Relaxed point defects in BiIr5Al6Zn6O24 (P-3m1)

Each is one defect in a periodic cell, named by the atoms that it adds and removes. Nearby atoms may have rearranged, and its site needn't be the most stable one. Unless it was free, the lattice is the bulk crystal's, which may come from another functional.

Zn in place of one O atom (Al18Bi3Ir15O71Zn19, charge -3, atomic moments summing to 2.7 μB), loosely relaxed in r2SCAN:
126
Lattice="8.7911 5.0756 0 0 10.1511 0 0 0 15.205" pbc="T T T"
Zn 0.097 3.319 0.644
Zn 5.861 3.41 0.699
Zn 2.906 8.448 0.699
O 5.802 6.758 1.408
O 2.983 11.814 1.439
O 8.771 11.897 1.408
O 4.51 9.339 1.531
O 5.889 11.726 1.532
O 4.266 4.26 1.553
O 7.407 4.332 1.562
O 2.882 6.644 1.558
O 1.374 9.402 1.557
O 7.34 9.296 1.844
O 0 1.671 1.974
O 1.481 4.236 1.965
Al 4.383 5.919 2.49
Al 4.41 10.988 2.506
Al 8.786 13.546 2.49
Al 3.007 3.379 2.649
Al 5.806 8.444 2.596
Al 7.31 11.049 2.598
Al 7.306 5.852 2.666
Al 1.512 5.971 2.661
Al 1.505 10.93 2.655
Zn 0.012 3.374 3.383
O 1.78 2.356 3.615
O 3.005 5.118 3.642
O 5.809 5.207 3.577
O 7.019 7.448 3.595
O 4.482 7.514 3.562
O 1.326 7.589 3.575
O 0 10.062 3.649
O 5.82 10.174 3.59
O 2.991 10.269 3.586
O 8.781 10.496 3.593
O 4.323 12.578 3.585
O 7.455 12.66 3.562
Zn 2.933 8.445 4.39
Zn 5.875 13.537 4.389
Ir 5.761 6.724 4.993
Ir 3.032 11.785 5.01
Ir 8.78 11.948 4.993
Zn 2.903 5.062 5.608
Zn 8.788 5.107 5.616
Zn 5.885 10.137 5.572
Zn 0 3.385 5.722
O 3.002 3.211 6.336
O 7.131 5.952 6.33
O 1.342 6.073 6.329
O 5.779 8.296 6.325
O 1.651 11.023 6.336
O 7.426 11.151 6.326
O 5.855 3.39 6.372
O 4.454 5.967 6.401
O 2.922 8.462 6.373
O 4.341 11.029 6.409
O 8.781 13.459 6.4
Ir 1.441 2.553 7.508
Ir 7.34 7.637 7.495
Ir 8.777 10.127 7.495
Ir 5.825 5.075 7.659
Ir 1.448 7.644 7.659
Ir 4.369 7.6 7.659
Ir 2.957 10.147 7.663
Ir 4.413 12.669 7.663
Ir 7.324 12.719 7.658
O 1.355 4.182 8.801
O 8.779 6.889 8.801
O 7.408 9.258 8.801
O 4.497 4.133 8.926
O 7.172 4.186 8.925
O 2.892 6.924 8.925
O 4.277 9.205 8.934
O 1.6 9.266 8.926
O 5.888 11.998 8.934
O 5.582 6.617 8.985
O 3.19 11.694 8.99
O 8.782 12.158 8.984
Zn 2.921 5.087 9.63
Zn 8.778 5.081 9.63
Zn 5.846 10.16 9.634
Ir 8.775 8.47 10.106
Ir 5.851 3.393 10.288
Ir 2.918 8.465 10.289
Zn 5.755 6.724 10.902
Zn 3.005 11.8 10.909
Zn 8.776 11.958 10.901
O 1.363 2.598 11.423
O 7.386 7.675 11.415
O 8.77 10.07 11.415
O 2.908 5.087 11.618
O 8.77 5.092 11.617
O 5.839 10.165 11.628
O 5.811 4.898 11.696
O 1.594 7.746 11.695
O 4.199 7.681 11.697
O 2.953 9.969 11.694
O 4.565 12.761 11.694
O 7.169 12.827 11.696
Al 1.405 4.222 12.453
Al 8.769 6.825 12.453
Al 7.339 9.299 12.453
Al 4.367 4.228 12.693
Al 7.307 4.262 12.702
Al 2.893 6.77 12.702
Al 1.452 9.332 12.693
Al 4.388 9.292 12.696
Al 5.869 11.857 12.696
O 8.756 8.482 13.294
O 1.424 0.856 13.512
O 2.902 3.415 13.512
O 1.456 5.901 13.535
O 7.339 5.941 13.534
O 5.86 8.489 13.533
O 7.301 10.984 13.533
O 4.201 5.824 13.717
O 4.549 10.909 13.738
O 8.778 13.752 13.714
O 5.85 3.393 13.826
O 2.917 8.465 13.826
Zn 5.767 6.732 14.521
Zn 2.951 11.831 14.542
Zn 8.777 11.946 14.521
Bi 0.003 0.449 15.198
Bi 2.549 4.851 15.196
Bi 6.135 9.993 15.187

Zn in place of one O atom (Al18Bi3Ir15O71Zn19, charge -5, atomic moments summing to 2.7 μB), loosely relaxed in r2SCAN:
126
Lattice="8.7911 5.0756 0 0 10.1511 0 0 0 15.205" pbc="T T T"
Bi 2.634 4.851 -0.001
Zn 0.091 3.273 0.724
Zn 5.92 3.433 0.705
Zn 2.864 8.473 0.702
O 5.753 6.757 1.402
O 8.779 11.898 1.366
O 4.29 4.254 1.542
O 2.881 6.63 1.526
O 4.49 9.338 1.548
O 5.902 11.737 1.539
O 3.05 11.816 1.525
O 7.422 4.324 1.602
O 1.407 9.38 1.653
O 7.32 9.301 1.769
O 1.496 4.223 1.905
O 0.031 1.657 2.072
Al 4.383 5.914 2.484
Al 0.007 8.482 2.489
Al 4.429 10.991 2.542
Al 3.03 3.339 2.629
Al 1.511 5.953 2.625
Al 5.798 8.42 2.565
Al 7.329 11.04 2.565
Al 7.321 5.829 2.679
Al 1.542 10.916 2.691
O 6.96 7.42 3.546
O 8.789 10.516 3.525
O 1.85 2.342 3.61
Zn 0.019 3.338 3.563
O 3.005 5.1 3.613
O 5.798 5.195 3.58
O 4.461 7.5 3.56
O 1.332 7.558 3.572
O 5.84 10.158 3.576
O 3.031 10.255 3.641
O 4.368 12.579 3.623
O 7.471 12.645 3.555
O 0.002 10.03 3.698
Zn 2.917 8.429 4.382
Zn 5.909 13.538 4.39
Ir 5.746 6.714 4.982
Ir 3.065 11.784 5.027
Ir 8.786 11.924 4.973
Zn 0.002 0.08 5.635
Zn 2.861 5.026 5.576
Zn 5.933 10.097 5.558
Zn 8.785 8.448 5.773
O 7.116 5.964 6.348
O 1.334 6.055 6.337
O 5.772 8.275 6.332
O 7.44 11.137 6.331
O 3.003 3.206 6.361
O 5.859 3.385 6.367
O 4.424 5.948 6.392
O 2.92 8.452 6.364
O 1.669 11.041 6.365
O 4.384 11.004 6.428
O 8.781 13.46 6.384
Ir 7.324 7.645 7.536
Ir 8.774 10.123 7.529
Ir 1.444 2.569 7.553
Ir 1.446 7.64 7.647
Ir 7.328 12.715 7.648
Ir 5.807 5.065 7.652
Ir 4.359 7.581 7.652
Ir 2.972 10.134 7.663
Ir 4.423 12.656 7.666
O 1.366 4.201 8.836
O 8.773 6.907 8.835
O 7.379 9.279 8.823
O 4.485 4.117 8.924
O 7.154 4.184 8.909
O 2.876 6.915 8.916
O 4.284 9.176 8.934
O 1.61 9.26 8.915
O 5.904 11.992 8.932
O 5.5 6.564 9.014
O 3.285 11.629 9.027
O 8.781 12.231 9.005
Zn 2.938 5.096 9.641
Zn 8.772 5.069 9.576
Zn 5.819 10.168 9.647
Ir 8.761 8.507 10.114
Ir 5.84 3.386 10.289
Ir 2.92 8.448 10.288
Zn 5.76 6.724 10.914
Zn 2.971 11.802 10.923
Zn 8.763 11.982 10.907
O 1.36 2.648 11.395
O 7.363 7.718 11.402
O 8.76 10.105 11.429
O 8.738 5.067 11.523
O 2.906 5.118 11.62
O 5.829 10.182 11.635
O 5.79 4.89 11.681
O 1.599 7.738 11.688
O 4.2 7.68 11.7
O 2.958 9.955 11.67
O 4.55 12.764 11.685
O 7.147 12.822 11.693
Al 8.746 6.828 12.4
Al 1.403 4.243 12.46
Al 7.329 9.321 12.473
Al 4.363 4.235 12.69
Al 7.321 4.274 12.687
Al 2.897 6.781 12.722
Al 1.411 9.342 12.652
Al 4.375 9.298 12.7
Al 5.846 11.869 12.708
O 1.372 0.896 13.315
O 8.754 8.504 13.295
O 7.358 5.964 13.417
O 2.887 3.429 13.477
O 5.859 8.505 13.531
O 1.465 5.902 13.566
O 7.28 10.992 13.556
O 8.772 13.746 13.642
O 4.217 5.827 13.734
O 4.501 10.926 13.724
O 5.835 3.396 13.816
O 2.917 8.469 13.813
Zn 2.8 1.671 14.53
Zn 5.873 6.717 14.521
Zn 8.771 11.999 14.498
Bi 0.083 0.633 15.203
Bi 6.045 10.026 15.196

Zn in place of one Ir atom (Al18Bi3Ir14O72Zn19, charge -1), loosely relaxed in r2SCAN:
126
Lattice="8.7911 5.0756 0 0 10.1511 0 0 0 15.205" pbc="T T T"
Zn 0.002 3.379 0.709
Zn 2.93 8.457 0.706
Zn 5.858 13.53 0.708
O 5.865 6.759 1.441
O 2.931 11.837 1.447
O 8.788 11.835 1.442
O 0.001 1.614 1.612
O 1.531 4.26 1.612
O 4.329 4.26 1.613
O 2.93 6.689 1.611
O 1.399 9.337 1.606
O 4.462 9.337 1.604
O 7.264 9.336 1.61
O 5.86 11.765 1.611
O 7.387 14.411 1.61
Al 2.93 3.365 2.592
Al 1.458 5.918 2.583
Al 4.402 5.918 2.583
Al 7.321 5.917 2.584
Al 5.863 8.447 2.581
Al 1.472 10.992 2.59
Al 4.389 10.991 2.589
Al 7.331 10.993 2.584
Al 8.788 13.522 2.581
O 1.609 2.443 3.596
O 2.93 5.068 3.576
O 0.001 5.23 3.594
O 5.858 5.231 3.594
O 1.317 7.525 3.58
O 4.544 7.524 3.579
O 7.186 7.524 3.59
O 5.864 10.143 3.571
O 2.93 10.3 3.591
O 4.253 12.594 3.597
O 7.464 12.6 3.589
O 8.786 15.218 3.57
Zn 0.008 3.367 4.361
Zn 2.931 8.435 4.366
Zn 5.853 13.519 4.36
Ir 0.002 6.768 4.977
Ir 5.862 6.765 4.98
Ir 2.926 11.814 5.004
Zn 0.009 0.024 5.576
Zn 2.93 5.063 5.579
Zn 5.848 10.178 5.577
O 2.932 3.227 6.341
O 1.355 6.003 6.324
O 4.503 6.003 6.323
O 7.191 5.987 6.336
O 5.872 8.33 6.316
O 2.929 8.423 6.333
O 1.565 11.051 6.327
O 4.29 11.053 6.329
O 7.461 11.061 6.336
O 8.78 13.403 6.318
O 0.013 3.373 6.387
O 5.847 13.526 6.387
Ir 1.482 2.492 7.62
Ir 0.03 5.079 7.602
Ir 5.833 5.082 7.599
Ir 7.322 7.612 7.601
Ir 1.478 7.661 7.58
Ir 4.383 7.661 7.578
Zn 2.931 10.152 7.602
Ir 4.38 12.643 7.623
Ir 7.327 12.687 7.601
O 0.014 6.779 8.818
O 5.846 6.779 8.818
O 2.93 1.727 8.869
O 1.359 4.149 8.877
O 4.508 4.148 8.877
O 7.191 4.167 8.863
O 2.931 6.925 8.856
O 8.781 6.899 8.883
O 4.295 9.25 8.876
O 7.465 9.239 8.866
O 1.571 9.252 8.874
O 5.873 11.974 8.884
Zn 2.933 5.09 9.621
Zn 0.012 10.126 9.625
Zn 5.853 10.125 9.626
Ir 0.004 3.385 10.224
Ir 2.928 8.486 10.198
Ir 5.865 13.536 10.224
Zn 2.931 1.717 10.837
Zn 0.009 6.784 10.842
Zn 5.853 6.786 10.843
O 1.318 2.628 11.623
O 4.545 2.628 11.622
O 0.003 4.921 11.608
O 5.861 4.922 11.608
O 2.932 5.084 11.625
O 8.789 5.085 11.631
O 1.609 7.709 11.605
O 4.251 7.711 11.604
O 7.466 7.704 11.612
O 2.932 10.004 11.61
O 5.867 10.16 11.632
O 7.189 12.779 11.613
Al 1.461 4.235 12.618
Al 4.404 4.235 12.618
Al 7.322 4.235 12.618
Al 2.931 6.787 12.609
Al 8.79 6.781 12.621
Al 1.474 9.312 12.612
Al 4.39 9.312 12.611
Al 7.332 9.311 12.618
Al 5.865 11.856 12.62
O 1.4 0.816 13.597
O 2.932 3.463 13.59
O 1.533 5.892 13.589
O 4.33 5.892 13.59
O 7.389 5.892 13.591
O 0.003 8.539 13.59
O 5.86 8.538 13.59
O 4.463 10.967 13.595
O 7.266 10.968 13.592
O 5.866 3.393 13.76
O 2.931 8.467 13.754
O 8.789 8.468 13.76
Zn 2.932 1.695 14.495
Zn 0.004 6.773 14.493
Zn 5.86 6.773 14.493
Bi 2.931 5.076 15.203
Bi 8.79 5.076 15.203
Bi 5.863 10.152 15.203

Zn in place of one Bi atom (Al18Bi2Ir15O72Zn19, charge -1), loosely relaxed in r2SCAN:
126
Lattice="8.7911 5.0756 0 0 10.1511 0 0 0 15.205" pbc="T T T"
Zn 0 3.34 0.676
Zn 5.898 3.404 0.677
Zn 2.894 8.48 0.676
O 0 1.546 1.428
O 7.452 4.301 1.427
O 0 6.741 1.44
O 5.839 6.779 1.439
O 1.339 9.377 1.427
O 2.952 11.854 1.44
O 1.525 4.261 1.606
O 4.338 4.264 1.607
O 2.93 6.699 1.605
O 4.454 9.339 1.606
O 7.268 9.337 1.607
O 5.863 11.774 1.606
Al 1.446 0.834 2.428
Al 7.346 5.91 2.428
Al 0 8.481 2.428
Al 2.929 3.37 2.566
Al 1.457 5.928 2.567
Al 4.409 5.926 2.565
Al 5.863 8.447 2.566
Al 4.384 11.001 2.565
Al 7.337 11.004 2.565
O -0.001 -0.001 3.491
O 1.592 2.429 3.546
O 5.891 5.238 3.546
O 7.2 7.505 3.547
O 1.309 7.557 3.546
O 2.9 10.313 3.546
O 7.483 12.632 3.545
O 2.93 5.075 3.577
O 0 5.245 3.593
O 4.544 7.527 3.592
O 5.861 10.15 3.577
O 4.248 12.602 3.593
Zn 0.001 3.365 4.311
Zn 2.915 8.467 4.311
Zn 5.877 13.542 4.31
Ir 0.001 6.794 4.954
Ir 5.885 6.752 4.956
Ir 2.907 11.828 4.955
Zn 0.001 10.149 5.481
Zn 2.931 5.074 5.565
Zn 5.861 10.149 5.565
O 2.925 3.233 6.32
O 1.339 6 6.319
O 4.528 5.989 6.321
O 7.222 5.98 6.318
O 0.001 8.338 6.319
O 5.868 8.309 6.321
O 1.57 11.055 6.319
O 4.263 11.065 6.32
O 7.453 11.075 6.32
O 0.001 3.38 6.377
O 2.928 8.459 6.376
O 5.863 13.534 6.376
Ir 1.464 2.526 7.6
Ir 0.001 5.078 7.6
Ir 5.871 5.075 7.599
Ir 1.459 7.617 7.6
Ir 4.398 7.611 7.598
Ir 7.329 7.601 7.601
Ir 2.922 10.151 7.6
Ir 4.393 12.686 7.599
Ir 7.333 12.693 7.601
O 0.001 6.768 8.827
O 5.863 6.764 8.826
O 2.93 11.84 8.827
O 0.001 1.81 8.88
O 1.339 4.148 8.878
O 4.53 4.157 8.88
O 2.926 6.915 8.879
O 1.571 9.243 8.881
O 4.264 9.233 8.879
O 7.454 9.223 8.879
O 5.867 11.99 8.879
O 7.223 14.319 8.881
Zn 2.932 5.073 9.637
Zn 5.862 10.148 9.637
Zn 0.001 10.149 9.718
Ir 0.001 3.352 10.245
Ir 2.906 8.472 10.246
Ir 5.887 13.547 10.246
Zn 0.001 6.784 10.89
Zn 5.877 6.756 10.89
Zn 2.915 11.831 10.89
O 0.001 4.903 11.606
O 2.932 5.074 11.624
O 4.248 7.696 11.607
O 5.862 10.149 11.625
O 4.544 12.771 11.607
O 1.309 2.591 11.655
O 5.892 4.91 11.654
O 1.592 7.719 11.655
O 7.483 7.666 11.653
O 2.901 9.986 11.655
O 0.001 10.149 11.708
O 7.201 12.795 11.655
Al 1.455 4.22 12.636
Al 4.409 4.222 12.636
Al 2.93 6.777 12.635
Al 4.383 9.297 12.637
Al 7.337 9.295 12.634
Al 5.863 11.853 12.635
Al 0.001 1.667 12.77
Al 1.446 9.315 12.771
Al 7.346 14.389 12.772
O 2.929 3.449 13.594
O 1.525 5.888 13.594
O 4.339 5.884 13.594
O 5.863 8.525 13.594
O 4.454 10.959 13.594
O 7.267 10.963 13.594
O 0.001 3.407 13.761
O 7.453 5.847 13.773
O 2.952 8.446 13.761
O 0.001 8.603 13.773
O 1.339 10.922 13.774
O 5.84 13.521 13.762
Zn 5.899 6.744 14.524
Zn 0.001 6.809 14.524
Zn 2.894 11.819 14.523
Zn 0 -0.001 15.203
Bi 2.932 5.073 15.201
Bi 5.861 10.149 15.203

Al in place of one O atom (Al19Bi3Ir15O71Zn18, charge +1), loosely relaxed in r2SCAN:
126
Lattice="8.7911 5.0756 0 0 10.1511 0 0 0 15.205" pbc="T T T"
Bi 0.01 0.284 -0.001
Bi 2.684 4.921 0.002
Bi 6.162 9.976 0.121
Zn 5.836 3.413 0.693
Zn 2.892 8.463 0.693
O 2.872 1.725 1.521
O 5.85 6.809 1.512
O 8.747 11.83 1.515
O 4.259 4.289 1.581
O 7.402 4.327 1.555
O 2.881 6.65 1.556
O 1.344 9.392 1.58
O 4.446 9.369 1.571
O 5.831 11.765 1.572
O 1.418 4.24 1.93
O 8.758 6.799 1.92
Al 8.505 8.618 2.011
Al 4.368 5.934 2.549
Al 4.328 11.036 2.525
Al 8.766 13.551 2.549
Al 7.282 5.897 2.649
Al 1.45 0.841 2.675
Al 2.926 3.399 2.678
Al 1.461 5.969 2.653
Al 5.718 8.488 2.672
Al 7.23 11.108 2.674
O 4.254 2.47 3.616
O 2.957 5.126 3.64
O 5.826 5.251 3.603
O 4.472 7.534 3.626
O 1.296 7.557 3.604
O 7.179 7.644 3.632
O 5.791 10.192 3.591
O 2.918 10.307 3.616
O 8.691 10.269 3.639
O 7.433 12.664 3.628
O 8.76 15.18 3.637
O 1.599 2.458 3.733
Zn 5.826 3.418 4.404
Zn 2.885 8.472 4.404
Zn 0.034 3.367 4.608
Ir 5.841 6.784 5.003
Ir 2.96 11.825 5.03
Ir 8.767 11.856 5.005
Zn 2.941 5.082 5.614
Zn 0.001 10.14 5.612
Zn 5.852 10.157 5.593
O 1.336 5.995 6.334
O 4.522 5.986 6.346
O 7.199 5.998 6.333
O 2.954 3.243 6.36
O 5.865 3.388 6.394
O 0.007 8.321 6.35
O 5.858 8.328 6.351
O 2.929 8.453 6.394
O 1.599 11.048 6.361
O 4.3 11.052 6.373
O 7.438 11.067 6.352
O 0.011 3.379 6.5
Ir 1.497 2.52 7.635
Ir 0.002 5.096 7.631
Ir 5.862 5.069 7.619
Ir 1.472 7.617 7.62
Ir 4.389 7.607 7.62
Ir 7.31 7.602 7.631
Ir 2.949 10.133 7.628
Ir 4.42 12.682 7.628
Ir 7.328 12.698 7.621
O 5.832 6.749 8.817
O 0.001 6.803 8.818
O 2.98 11.814 8.821
O 0.005 1.786 8.85
O 4.541 4.149 8.903
O 1.386 4.178 8.851
O 7.202 4.16 8.896
O 2.93 6.909 8.895
O 1.609 9.22 8.904
O 4.281 9.215 8.903
O 7.419 9.252 8.858
O 5.88 11.987 8.903
Zn 2.966 5.082 9.625
Zn 0.012 10.117 9.625
Zn 5.844 10.161 9.637
Ir 0.007 3.379 10.129
Ir 2.945 8.448 10.272
Ir 5.875 13.527 10.272
Zn 5.781 6.716 10.836
Zn 0.003 6.86 10.837
Zn 3.036 11.779 10.835
O 1.416 2.564 11.391
O 0.009 4.991 11.411
O 7.402 7.646 11.41
O 2.973 5.088 11.609
O 0.009 10.105 11.609
O 5.848 10.156 11.623
O 5.831 4.9 11.665
O 1.602 7.724 11.664
O 4.244 7.666 11.682
O 2.986 9.967 11.668
O 4.58 12.73 11.667
O 7.202 12.792 11.681
Al 0.018 1.664 12.38
Al 1.497 4.224 12.379
Al 7.322 9.305 12.404
Al 4.403 4.196 12.676
Al 7.313 4.238 12.678
Al 2.915 6.771 12.679
Al 1.497 9.313 12.674
Al 4.419 9.284 12.71
Al 5.889 11.831 12.709
O 0.036 3.359 13.168
O 1.423 0.844 13.521
O 2.909 3.419 13.521
O 1.494 5.867 13.527
O 7.386 5.921 13.527
O 5.917 8.502 13.568
O 7.316 10.924 13.565
O 4.219 5.807 13.761
O 2.931 8.451 13.799
O 0.009 8.666 13.759
O 4.586 10.885 13.762
O 5.866 13.535 13.799
Zn 2.995 11.803 14.44
Zn 5.819 6.736 14.456
Zn 0.004 6.816 14.455
Zn 8.697 8.538 14.942

Al in place of one O atom (Al19Bi3Ir15O71Zn18, charge +3), loosely relaxed in r2SCAN:
126
Lattice="8.7911 5.0756 0 0 10.1511 0 0 0 15.205" pbc="T T T"
Zn 0.014 3.376 0.498
Zn 3.012 8.404 0.642
Zn 5.949 13.492 0.641
O 4.424 4.268 1.531
O 0.11 6.637 1.5
O 6.029 6.736 1.502
O 1.447 9.26 1.531
O 3.02 11.791 1.524
O 3.02 6.625 1.562
O 4.532 9.296 1.629
O 7.382 9.273 1.597
O 5.936 11.73 1.629
O 7.494 14.374 1.561
O 0.223 1.758 1.931
O 1.518 4.001 1.93
Al 4.516 5.907 2.546
Al 0.073 8.362 2.546
Al 5.942 8.395 2.534
Al 7.422 10.96 2.533
Al 3.208 3.34 2.575
Al 7.421 5.821 2.639
Al 1.599 5.889 2.64
Al 1.642 10.776 2.575
Al 4.48 10.948 2.592
Al 0.56 3.058 3.25
O 0.07 5.025 3.642
O 3.082 5.075 3.565
O 5.965 5.209 3.618
O 1.401 7.456 3.618
O 4.639 7.507 3.569
O 7.408 7.581 3.644
O 0.075 10.019 3.565
O 6.01 10.065 3.61
O 3.025 10.271 3.635
O 4.338 12.546 3.634
O 7.54 12.531 3.568
Zn 3.019 8.391 4.37
Zn 5.963 13.492 4.369
Ir 2.65 1.853 4.769
Ir 0.038 6.7 4.988
Ir 5.94 6.769 4.987
Zn 7.667 9.115 5.021
Zn 2.938 5.119 5.568
Zn 5.591 10.306 5.614
Zn 8.757 15.198 5.568
O 4.069 11.186 6.197
O 1.47 1.005 6.253
O 2.795 3.299 6.252
O 4.546 6.035 6.282
O 5.886 8.402 6.273
O 7.388 11.006 6.274
O 8.768 13.349 6.283
O 5.851 3.384 6.361
O 1.342 5.978 6.389
O 7.216 6.001 6.39
O 2.925 8.468 6.361
O 8.678 8.525 6.523
Ir 4.312 2.582 7.525
Ir 2.85 10.203 7.524
Ir 1.405 2.573 7.604
Ir 5.835 5.077 7.602
Ir 1.449 7.635 7.601
Ir 4.387 7.637 7.59
Ir 7.3 12.685 7.591
Ir 7.27 7.619 7.689
Ir 8.759 10.199 7.689
O 2.881 1.721 8.75
O 7.179 4.149 8.843
O 5.794 6.74 8.838
O 2.928 6.936 8.842
O 4.204 9.287 8.815
O 8.781 11.915 8.839
O 5.781 12.019 8.815
O 4.493 4.146 8.864
O 1.323 4.189 8.899
O 8.756 6.912 8.899
O 1.587 9.263 8.864
O 7.398 9.264 8.932
Zn 2.941 5.103 9.632
Zn 5.787 10.194 9.625
Zn 8.774 15.204 9.632
Ir 5.845 3.384 10.213
Ir 2.923 8.473 10.214
Ir 8.778 8.467 10.239
Zn 2.94 11.838 10.813
Zn 0.005 6.79 10.861
Zn 5.844 6.752 10.861
O 1.336 2.613 11.587
O 0.011 4.921 11.616
O 5.848 4.906 11.635
O 2.957 5.088 11.635
O 1.606 7.709 11.635
O 4.247 7.677 11.62
O 7.466 7.682 11.615
O 2.949 9.995 11.604
O 0.003 10.123 11.635
O 5.865 10.149 11.62
O 4.541 12.752 11.604
O 7.196 12.786 11.62
Al 0.012 1.674 12.563
Al 1.487 4.229 12.563
Al 4.408 4.199 12.624
Al 7.313 4.225 12.634
Al 2.928 6.782 12.634
Al 1.499 9.311 12.623
Al 4.402 9.289 12.606
Al 7.326 9.306 12.581
Al 5.878 11.846 12.607
O 2.949 3.44 13.567
O 1.547 5.888 13.589
O 7.397 5.868 13.589
O 5.876 8.514 13.589
O 4.5 10.937 13.611
O 1.426 10.954 13.567
O 7.286 10.957 13.589
O 0.038 3.363 13.748
O 0.016 8.624 13.75
O 4.261 5.826 13.751
O 2.956 8.457 13.755
O 5.875 13.515 13.755
Zn 2.969 11.821 14.434
Zn 5.866 6.743 14.472
Zn 0.024 6.776 14.473
Bi 0.03 0.133 15.189
Bi 2.829 4.983 15.189
Bi 5.896 10.131 15.178

Al in place of one O atom (Al19Bi3Ir15O71Zn18, charge -1, atomic moments summing to 2 μB), loosely relaxed in r2SCAN:
126
Lattice="8.7911 5.0756 0 0 10.1511 0 0 0 15.205" pbc="T T T"
Zn 0.002 3.37 0.615
Zn 2.93 8.446 0.664
Zn 5.86 13.519 0.664
O 5.803 6.722 1.378
O 0.002 6.822 1.377
O 2.988 11.8 1.377
O 1.505 4.242 1.611
O 4.331 4.247 1.586
O 2.923 6.686 1.587
O 8.79 6.711 1.617
O 1.407 9.336 1.585
O 4.46 9.324 1.584
O 7.29 9.314 1.623
O 5.868 11.759 1.585
O 7.383 14.41 1.585
Al 2.976 3.358 2.55
Al 4.387 5.905 2.563
Al 7.286 5.876 2.552
Al 1.474 5.959 2.551
Al 5.812 8.433 2.554
Al -0.001 8.457 2.562
Al 1.5 10.953 2.553
Al 4.401 10.982 2.56
Al 7.316 11.033 2.554
O 1.725 2.377 3.464
O 0.001 5.368 3.47
O 7.059 7.447 3.47
O 2.927 5.064 3.558
O 5.83 5.212 3.576
O 4.509 7.503 3.575
O 1.321 7.553 3.574
O 5.86 10.139 3.559
O 2.956 10.29 3.574
O 4.279 12.58 3.573
O 7.469 12.627 3.573
O 8.789 15.218 3.559
Zn 8.787 8.444 3.694
Zn 2.929 8.448 4.362
Zn 5.86 13.52 4.362
Ir 5.833 6.741 4.972
Ir 0 6.787 4.971
Ir 2.951 11.821 4.968
Zn 2.91 5.056 5.569
Zn 8.789 5.091 5.569
Zn 5.878 10.13 5.569
Al 8.787 8.45 5.95
O 2.954 3.215 6.348
O 1.338 6.016 6.35
O 4.494 5.97 6.345
O 7.171 5.971 6.35
O -0.001 8.334 6.341
O 5.833 8.289 6.347
O 1.613 11.048 6.349
O 4.291 11.048 6.333
O 7.451 11.09 6.348
O 2.933 8.451 6.358
O 5.863 13.523 6.357
Ir 1.435 2.547 7.594
Ir 5.839 5.065 7.641
Ir 1.456 7.624 7.64
Ir 4.386 7.588 7.641
Ir 7.35 7.621 7.594
Ir 2.95 10.145 7.636
Ir 8.79 10.112 7.593
Ir 4.405 12.661 7.635
Ir 7.337 12.695 7.639
O 4.514 4.112 8.899
O 1.356 4.161 8.911
O 7.177 4.168 8.898
O 2.9 6.916 8.899
O 8.789 6.887 8.912
O 1.615 9.249 8.899
O 4.277 9.198 8.898
O 7.436 9.233 8.914
O 5.888 11.986 8.899
O 5.538 6.57 9.016
O 0.002 7.122 9.013
O 3.224 11.665 9.006
Zn 2.965 5.086 9.636
Zn -0.001 10.109 9.636
Zn 5.832 10.159 9.638
Ir 0.002 3.376 10.242
Ir 2.932 8.453 10.261
Ir 5.861 13.524 10.261
Zn 5.838 6.744 10.915
Zn 0.002 6.791 10.915
Zn 2.958 11.818 10.912
O 1.332 2.607 11.625
O 0.003 4.911 11.625
O 2.934 5.066 11.639
O 7.464 7.682 11.624
O 0.003 10.142 11.64
O 5.863 10.142 11.642
O 5.859 4.887 11.663
O 1.62 7.698 11.664
O 4.241 7.69 11.663
O 2.939 9.966 11.666
O 4.553 12.762 11.665
O 7.176 12.773 11.665
Al 0.003 1.684 12.608
Al 1.467 4.22 12.608
Al 4.398 4.213 12.643
Al 2.927 6.762 12.641
Al 1.475 9.3 12.644
Al 4.398 9.288 12.644
Al 7.33 9.295 12.609
Al 5.87 11.838 12.646
Al 7.322 14.375 12.642
O 2.927 3.439 13.599
O 1.522 5.875 13.596
O 4.316 5.864 13.618
O 7.387 5.885 13.595
O 0.003 8.547 13.62
O 5.869 8.513 13.597
O 4.484 10.939 13.626
O 1.408 10.96 13.6
O 7.275 10.95 13.599
O 0.001 3.374 13.755
O 2.932 8.45 13.799
O 5.863 13.525 13.799
Zn 5.845 6.745 14.515
Zn 0.005 6.781 14.513
Zn 2.952 11.822 14.517
Bi 2.906 5.051 15.198
Bi 8.79 5.098 15.199
Bi 5.895 10.12 15.2
